Relaxed structures: amorphous Nb57Ti37Ta6 oxide

A learned potential made each cell by melting and quenching, and DFT then relaxed it at 0 K.

A cell of the glass, with its volume free (Nb18O72Ta2Ti11), relaxed in r2SCAN+rVV10:
103
Lattice="11.079 0 0 0 11.079 0 0 0 11.079" pbc="T T T"
O 3.044 8.922 0.02
O 6.716 7.87 0.171
Ti 5.917 0.053 0.327
O 2.341 2.751 0.503
Ti 4.643 8.351 0.473
O 4.157 0.799 0.831
O 10.294 0.884 0.892
Nb 7.482 6.496 1.218
O 1.124 4.432 1.374
O 5.988 5.377 1.383
O 8.71 4.764 1.614
O 9.459 7.274 1.631
O 5.554 9.75 1.582
O 6.68 0.913 1.81
Nb 10.921 5.874 1.801
O 9.394 9.98 1.823
O 4.027 7.467 2.109
O 4.288 3.302 2.275
O 1.271 6.922 2.379
Nb 2.364 3.279 2.579
Nb 10.677 0.843 2.696
O 0.646 2.34 2.805
O 7.283 7.437 2.839
Ti 5.472 4.475 2.878
O 1.126 10.816 2.862
Ta 8.831 8.646 2.979
Nb 6.133 10.924 3.22
O 10.463 5.036 3.372
O 7.057 3.891 3.474
O 2.392 4.813 3.548
Nb 2.904 7.019 3.477
O 9.392 2.202 3.741
O 2.804 1.677 3.809
O 7.546 9.885 3.826
O 4.41 10.395 3.801
O 4.7 5.733 4.015
O 2.45 8.699 4.045
Nb 8.814 4.229 4.144
Nb 2.635 10.927 4.076
O 10.192 8.456 4.155
O 6.047 1.384 4.387
O 10.197 0.019 4.551
O 8.42 5.951 4.823
Nb 9.781 1.675 5.646
O 10.389 3.8 5.597
O 6.042 7.37 5.63
O 3.257 7.01 5.664
O 8.092 3.323 5.775
O 5.24 3.809 5.81
Ti 10.222 9.497 5.807
O 2.398 10.567 5.865
Nb 6.256 2.215 6.046
Nb 4.999 5.829 5.987
O 7.932 0.922 6.114
Ti 7.778 7.044 6.206
O 0.531 1.581 6.335
O 8.707 8.587 6.265
O 0.641 8.678 6.334
Nb 2.583 8.683 6.574
O 5.111 1.021 6.955
O 6.671 5.488 6.979
O 9.853 10.977 7.003
O 4.395 9.387 7.087
Nb 9.899 4.285 7.399
O 9.063 6.049 7.418
O 9.654 2.279 7.642
O 4.053 5.715 7.693
Ti 8.315 0.639 7.958
Ti 0.304 1.234 8.134
O 7.047 2.208 8.076
Ti 5.006 10.655 8.168
O 7.042 10.408 8.257
O 0.245 4.389 8.442
O 7.095 7.573 8.387
O 2.331 8.434 8.365
O 0.947 10.702 8.383
Ti 7.527 5.792 8.665
O 8.582 4.151 8.921
O 3.396 11.062 9.026
O 1.53 2.263 9.242
O 6.047 4.767 9.329
O 9.671 0.512 9.382
Nb 4.087 5.284 9.486
Ti 6.21 2.865 9.57
Ti 7.227 8.942 9.638
O 5.451 1.125 9.827
O 4.254 3.26 9.818
O 2.268 5.127 9.938
Nb 1.787 9.803 9.903
O 8.971 8.8 9.965
O 5.378 9.614 10.063
Nb 3.362 1.449 10.397
Nb 1.017 3.802 10.495
O 8.145 5.929 10.495
O 4.476 6.758 10.474
O 10.361 2.908 10.615
O 0.164 9.379 10.729
O 1.848 0.283 10.907
O 7.383 2.925 10.943
Ta 8.94 4.095 10.874
Nb 9.61 10.421 10.893
O 7.65 10.659 10.853
O 10.648 5.347 10.951

A cell of the glass, with its volume free (Nb16O67Ta2Ti11), relaxed in r2SCAN+rVV10:
96
Lattice="10.692 0 0 0 10.692 0 0 0 10.692" pbc="T T T"
O 9.498 3.236 0.021
Ti 5.776 10.281 0.116
Nb 8.624 1.467 0.153
Nb 10.071 5.038 0.183
O 1.743 10.015 0.281
O 2.873 3.53 0.544
O 4.302 0.735 0.671
O 4.198 6.056 0.707
Ti 8.97 9.132 0.69
O 9.842 0.223 0.786
O 5.124 8.664 0.803
O 6.899 5.851 0.853
O 7.492 10.409 0.859
O 1.074 5.567 1.008
Nb 3.392 2.033 1.58
O 9.212 5.52 1.739
O 7.798 2.286 1.829
O 5.051 3.059 1.998
O 10.482 8.665 1.995
Nb 1.332 9.809 2.045
O 8.175 8.177 2.149
O 2.508 8.333 2.113
O 1.636 1.2 2.186
Nb 4.33 7.72 2.215
Nb 7.574 6.284 2.613
Nb 6.532 2.762 3.051
O 3.39 6.066 3.084
O 5.875 6.918 3.063
O 3.695 1.438 3.432
O 4.607 9.21 3.367
O 10.518 10.553 3.524
O 7.225 4.589 3.553
Ti 9.354 8.783 3.666
O 6.086 0.975 3.857
O 0.542 5.917 3.953
O 2.258 10.107 3.966
Ti 0.968 1.036 4.166
O 8.648 6.955 4.22
O 10.678 2.58 4.422
O 8.166 9.863 4.395
O 2.559 3.698 4.48
Nb 2.335 5.626 4.466
Nb 4.236 10.667 4.497
O 5.341 3.507 4.71
O 7.681 2.456 4.847
O 10.595 8.289 5.044
O 2.478 7.509 5.158
Ti 7.296 0.487 5.313
Nb 9.991 6.212 5.438
O 8.867 4.64 5.589
O 5.823 9.942 5.563
Ti 9.436 2.74 5.679
Ti 3.791 3.322 5.797
Ta 6.814 4.157 5.818
Nb 1.625 8.966 5.831
O 3.973 1.49 5.949
O 1.087 0.428 5.999
O 9.077 0.966 6.108
O 3.577 5.365 6.083
O 6.351 5.954 6.053
O 3.335 9.942 6.235
O 0.875 5.25 6.332
O 5.281 3.803 7.137
O 9.589 6.847 7.129
O 6.667 0.714 7.22
O 10.39 2.842 7.288
O 2.499 2.983 7.269
O 7.586 3.2 7.333
Nb 4.859 6.125 7.324
O 4.704 7.918 7.268
Ti 5.985 9.371 7.394
O 7.508 8.544 7.477
Nb 2.878 0.76 7.628
Ti 1.064 3.988 7.622
O 1.387 8.455 7.564
Ti 10.199 0.683 7.673
O 9.806 9.624 7.688
Nb 6.175 2.217 8.377
O 1.182 0.923 8.488
O 4.385 1.615 8.511
Ta 9.114 8.044 8.569
O 6.358 6.248 8.688
O 3.091 9.983 8.748
O 3.927 5.425 8.947
O 9.11 1.155 9.041
O 5.697 9.797 9.135
O 1.114 4.67 9.329
Ti 1.679 8.907 9.456
O 9.402 6.178 9.628
O 6.004 3.699 9.798
O 10.437 8.665 9.914
O 6.756 1.386 10.001
O 2.255 7.313 9.991
O 7.965 8.373 10.069
Nb 5.698 5.429 10.187
Nb 2.531 5.451 10.553

A cell of the glass, with its volume free (Nb17O67TaTi11), relaxed in r2SCAN+rVV10:
96
Lattice="10.7838 0 0 0 10.7838 0 0 0 10.7838" pbc="T T T"
O 6.46 8.272 0.009
O 8.721 4.847 0.069
O 10.13 9.942 0.316
Ti 10.249 5.67 0.365
Nb 7.926 3.129 0.607
O 9.975 7.541 0.634
Nb 2.091 3.267 0.715
O 9.158 1.837 0.985
O 4.446 6.723 1.05
Ti 0.096 0.981 1.068
O 6.201 2.633 1.11
Ti 3.533 0.082 1.349
O 5.187 10.008 1.306
O 3.655 1.912 1.44
O 1.651 10.6 1.615
O 3.055 4.446 1.722
O 0.909 2.412 1.919
Ti 9.686 8.979 1.92
O 10.735 5.249 2.106
O 7.917 9.401 2.079
O 6.867 6.861 2.246
Nb 6.192 8.734 2.205
O 7.97 4.161 2.42
Nb 4.989 2.847 2.656
O 2.071 6.591 2.804
O 0.486 8.397 2.825
O 10.233 10.683 2.846
O 5.337 4.63 2.882
Nb 3.804 6.059 2.871
O 9.176 7.245 3.173
O 3.508 10.256 3.191
O 4.664 7.754 3.33
Nb 7.821 5.717 3.358
Nb 0.198 6.546 3.484
Nb 1.591 10.03 3.523
O 6.158 1.825 3.75
O 6.094 9.672 3.941
O 3.587 2.714 3.983
O 1.342 0.853 4.292
O 9.741 2.42 4.312
O 9.502 5.156 4.544
O 3.517 5.339 4.644
Nb 10.077 0.634 4.78
O 2.516 8.734 4.768
Ti 4.351 9.061 4.776
O 6.793 5.676 4.934
Ti 6.476 0.528 4.973
O 8.283 0.132 5.082
O 0.139 9.553 5.146
Ti 2.944 3.73 5.294
O 0.786 6.733 5.256
O 1.118 3.717 5.413
O 4.645 0.002 5.657
Nb 10.022 3.734 5.704
O 5.148 7.896 5.932
Ti 1.06 8.336 6.145
O 8.184 7.515 6.311
O 0.027 1.089 6.483
Nb 6.272 6.5 6.604
O 6.465 1.311 6.677
O 3.698 2.922 6.775
O 8.736 2.932 6.823
O 5.098 5.206 7.128
O 10.354 5.249 7.13
O 2.474 8.763 7.233
Nb 4.499 0.888 7.448
O 10.722 8.127 7.618
Nb 9.109 6.695 7.651
O 2.634 0.686 7.881
O 7.663 5.607 7.917
Ti 7.879 1.708 8.123
O 0.724 3.122 8.134
O 2.574 5.123 8.077
Nb 0.579 1.241 8.336
O 6.17 7.643 8.354
O 4.748 10.095 8.368
Nb 4.227 3.925 8.494
Ti 0.902 4.88 8.548
O 5.182 2.269 8.642
O 9.566 1.157 8.707
O 7.351 10.741 8.758
O 0.813 10.116 8.903
Nb 2.808 9.434 8.952
O 8.676 8.186 9.064
Ti 7.053 9.04 9.166
O 10.552 6.368 9.335
O 3.8 7.775 9.344
O 7.643 2.788 9.529
O 5.25 5.077 9.687
Nb 10.679 8.539 9.707
O 3.107 3.252 9.86
Ta 5.171 6.915 10.138
O 1.613 8.181 10.155
O 0.952 1.604 10.356
O 3.206 10.583 10.388
O 0.889 4.505 10.501

A cell of the glass, with its volume free (Nb16O67Ta2Ti11), relaxed in r2SCAN+rVV10:
96
Lattice="10.8209 0 0 0 10.8209 0 0 0 10.8209" pbc="T T T"
O 8.992 6.091 0.13
Ti 9.719 10.261 0.125
Nb 3.679 9.807 0.401
O 0.691 7.228 0.517
O 7.031 8.385 0.637
O 2.774 0.518 0.732
Nb 2.599 6.896 0.91
O 4.958 4.273 1.092
Ti 10.458 5.486 1.053
O 0.245 0.069 1.333
Ti 1.448 1.699 1.375
O 2.531 3.098 1.544
O 6.723 1.825 1.626
O 5.218 10.309 1.551
O 10.147 3.804 1.714
O 3.439 8.394 1.706
Nb 8.495 2.824 1.778
O 9.025 9.707 1.864
O 2.949 5.701 2.301
Ti 7.308 8.824 2.378
Ta 3.899 4.007 2.65
Ta 5.7 0.821 2.783
O 9.083 1.403 2.842
O 10.598 6.153 2.775
O 7.647 4.033 2.853
O 8.227 7.425 2.922
O 4.285 2.065 3.14
Nb 10.313 10.562 3.131
O 0.73 1.812 3.2
O 5.843 8.319 3.513
O 7.216 10.574 3.524
O 1.328 10.212 3.764
O 10.32 8.706 3.938
O 5.298 4.473 3.962
Ti 9.556 6.88 4.026
O 2.599 3.903 4.206
O 4.768 10.629 4.484
O 6.359 2.009 4.593
Ti 6.983 3.991 4.579
Nb 1.287 2.73 4.736
O 8.509 5.425 4.761
O 9.704 0.169 4.902
Ti 8.034 0.89 4.918
O 2.928 8.449 4.955
Nb 4.882 8.606 5.03
Nb 1.169 8.941 5.149
O 2.609 1.484 5.383
O 8.591 2.724 5.436
O 0.242 4.169 5.477
O 4.802 6.757 5.51
Nb 4.436 1.461 5.582
O 0.387 7.104 5.564
O 8.314 7.713 5.717
O 6.594 4.909 6.213
O 0.277 1.834 6.277
O 4.524 3.235 6.282
O 7.522 0.003 6.392
Nb 4.394 5.149 6.431
Ti 8.056 5.998 6.536
O 2.516 5.45 6.624
O 5.796 9.013 6.635
O 1.324 10.01 6.694
Nb 9.796 3.251 6.856
Ti 0.752 5.843 6.906
O 4.557 0.5 7.112
O 9.67 5.312 7.078
Nb 8.09 9.041 7.109
O 9.72 9.658 7.421
Nb 0.462 0.475 7.879
O 8.194 3.551 7.926
O 0.629 4.025 8.07
O 4.818 5.475 8.136
O 8.029 7.11 8.112
O 9.68 1.684 8.225
O 0.753 7.062 8.334
Ti 5.712 10.339 8.261
O 1.738 1.566 8.502
O 6.561 1.006 8.794
O 7.19 9.248 8.819
Nb 7.892 2.24 9.268
O 0.343 10.235 9.524
O 6.179 3.35 9.562
Nb 1.552 3.451 9.597
O 3.373 3.682 9.564
O 4.634 9.878 9.612
Ti 0.61 8.228 9.702
Nb 5.049 4.665 10.016
O 6.411 6.101 10.132
Nb 7.804 7.297 10.091
O 9.558 8.52 10.177
O 2.346 8.687 10.251
O 8.671 0.723 10.447
O 3.682 6.257 10.475
O 0.6 2.219 10.704
O 8.393 3.274 10.737
O 1.057 4.875 10.749

A cell of the glass, with its volume free (Nb18O72Ta2Ti11), relaxed in r2SCAN+rVV10:
103
Lattice="10.9971 0 0 0 10.9971 0 0 0 10.9971" pbc="T T T"
O 10.394 3.287 0.095
Ta 8.714 4.085 0.378
O 9.026 8.721 0.625
Nb 7.204 8.797 0.579
O 2.909 0.669 0.698
Nb 3.104 4.899 0.745
O 1.742 6.236 0.655
O 5.333 9.644 0.78
Nb 3.47 9.9 0.819
O 4.41 3.172 1.055
O 10.038 0.109 1.218
O 8.014 2.047 1.155
O 6.825 4.317 1.168
O 1.794 8.968 1.551
O 6.822 7.228 1.724
Ta 6.153 2.411 1.889
O 4.44 5.625 1.967
O 9.329 4.713 2.107
O 7.306 10.217 2.134
O 2.038 3.949 2.188
O 5.038 0.962 2.473
Nb 6.258 5.632 2.519
Nb 8.875 0.561 2.652
O 3.858 9.528 2.762
Ti 5.609 10.329 2.964
O 1.449 0.1 3.321
O 7.265 1.58 3.425
O 5.87 3.605 3.428
Ti 1.983 9.347 3.521
O 9.897 1.531 3.758
O 9.148 10.04 3.846
Ti 9.552 5.155 3.851
O 0.556 5.346 3.946
O 2.431 7.338 3.934
Nb 2.02 3.765 3.99
O 7.647 5.561 3.991
O 5.425 6.486 4.109
O 3.121 2.177 4.164
O 0.366 8.694 4.179
O 9.743 6.905 4.573
O 6.032 10.218 4.677
Nb 2.005 0.856 4.955
O 0.856 2.661 5.022
O 9.509 3.818 5.037
O 3.071 4.889 4.999
Nb 0.752 6.972 5.04
O 7.439 7.931 5.012
Nb 6.65 2.533 5.127
Nb 3.88 6.666 5.096
Nb 9.196 8.79 5.19
O 2.669 10.012 5.191
Ti 9.971 2.149 5.647
O 4.56 8.319 5.716
O 0.28 0.422 5.914
O 8.189 1.727 5.882
O 6.779 4.16 5.948
Nb 6.928 6.127 5.93
O 5.257 1.747 6.014
Ti 6.408 9.252 6.278
O 2.252 7.256 6.414
O 0.309 5.63 6.472
O 5.036 5.882 6.538
O 10.654 8.274 6.486
O 8.196 9.784 6.459
O 2.697 1.021 6.921
O 8.36 5.922 7.089
Ti 3.397 8.899 7.149
O 6.648 7.684 7.322
O 4.912 10.123 7.28
O 10.453 2.165 7.531
Ti 0.883 0.267 7.694
Nb 4.512 1.079 7.794
O 1.747 9.624 7.828
O 3.021 4.979 7.9
Nb 1.3 5.606 8.011
O 6.52 1.077 8.334
O 3.995 7.674 8.3
Ti 10.861 8.607 8.339
O 10.392 10.391 8.384
Ti 4.541 5.928 8.521
O 4.346 2.683 8.793
O 6.297 5.457 8.82
O 9.268 7.908 8.769
O 0.358 4.292 8.886
Nb 7.792 6.642 8.893
O 1.033 7.161 9.072
O 1.238 1.302 9.321
O 3.964 0.325 9.447
Nb 10.821 2.48 9.381
O 8.006 3.172 9.753
O 9.463 1.117 9.862
Nb 7.42 1.367 9.882
O 6.802 7.877 9.992
O 4.023 5.624 10.273
O 8.691 5.665 10.331
O 0.188 9.132 10.344
O 3.017 8.692 10.431
O 7.768 10.458 10.406
Nb 3.747 2.056 10.562
O 2.449 3.42 10.576
Ti 9.715 10.28 10.638
O 5.821 1.624 10.957
Ti 1.483 7.936 10.979
